Relaxed crystal structures

CmSBr (Pmmn), relaxed in r2SCAN+rVV10:
{"group": "Pmmn", "origin": 2, "cell": {"a": 4.21, "b": 5.42, "c": 7.926}, "sites": [["Cm", "2a", 0.25, 0.25, 0.1515], ["S", "2b", 0.25, 0.75, 0.0819], ["Br", "2b", 0.25, 0.75, 0.601]]}

CmSI (Pmmn), relaxed in r2SCAN+rVV10:
{"group": "Pmmn", "origin": 2, "cell": {"a": 4.286, "b": 5.402, "c": 9.252}, "sites": [["Cm", "2a", 0.25, 0.25, 0.1276], ["S", "2b", 0.25, 0.75, 0.0661], ["I", "2b", 0.25, 0.75, 0.6312]]}

ReNBr (Pmmn), relaxed in r2SCAN+rVV10:
{"group": "Pmmn", "origin": 2, "cell": {"a": 3.421, "b": 3.917, "c": 7.782}, "sites": [["Re", "2a", 0.25, 0.25, 0.0738], ["N", "2b", 0.25, 0.75, 0.0946], ["Br", "2b", 0.25, 0.75, 0.6746]]}

VOI (Pmmn), relaxed in r2SCAN+rVV10:
{"group": "Pmmn", "origin": 2, "cell": {"a": 3.585, "b": 3.808, "c": 9.011}, "sites": [["V", "2a", 0.25, 0.25, 0.0919], ["O", "2b", 0.25, 0.75, 0.0372], ["I", "2b", 0.25, 0.75, 0.6805]]}

CmTeI (Pmmn), relaxed in r2SCAN+rVV10:
{"group": "Pmmn", "origin": 2, "cell": {"a": 4.429, "b": 6.189, "c": 8.692}, "sites": [["Cm", "2a", 0.25, 0.25, 0.1403], ["Te", "2b", 0.25, 0.75, 0.1148], ["I", "2b", 0.25, 0.75, 0.6122]]}

CmOI (Pmmn), relaxed in r2SCAN+rVV10:
{"group": "Pmmn", "origin": 2, "cell": {"a": 4.061, "b": 4.218, "c": 9.935}, "sites": [["Cm", "2a", 0.25, 0.25, 0.1098], ["O", "2b", 0.25, 0.75, 0.0158], ["I", "2b", 0.25, 0.75, 0.6544]]}

CmOI (P4/nmm), relaxed in r2SCAN+rVV10:
{"group": "P4/nmm", "origin": 2, "cell": {"a": 4.008, "c": 9.194}, "sites": [["Cm", "2c", 0.25, 0.25, 0.1271], ["O", "2a", 0.75, 0.25, 0], ["I", "2c", 0.25, 0.25, 0.6713]]}

CmSeI (Pmmn), relaxed in r2SCAN+rVV10:
{"group": "Pmmn", "origin": 2, "cell": {"a": 4.339, "b": 5.724, "c": 8.866}, "sites": [["Cm", "2a", 0.25, 0.25, 0.1324], ["Se", "2b", 0.25, 0.75, 0.0876], ["I", "2b", 0.25, 0.75, 0.6199]]}

CmSI (R-3m), relaxed in r2SCAN+rVV10:
{"group": "R-3m", "cell": {"a": 4.546, "c": 32.694}, "sites": [["Cm", "6c", 0, 0, 0.1118], ["S", "6c", 0, 0, 0.1981], ["I", "6c", 0, 0, 0.3841]]}

CmSI (P21/c), relaxed in r2SCAN+rVV10:
{"group": "P2_1/c", "cell": {"a": 7.112, "b": 7.205, "c": 6.931, "beta": 97.7}, "sites": [["Cm", "4e", 0.1663, 0.031, 0.2828], ["S", "4e", 0.0513, 0.7398, 0.5056], ["I", "4e", 0.403, 0.0979, 0.7323]]}
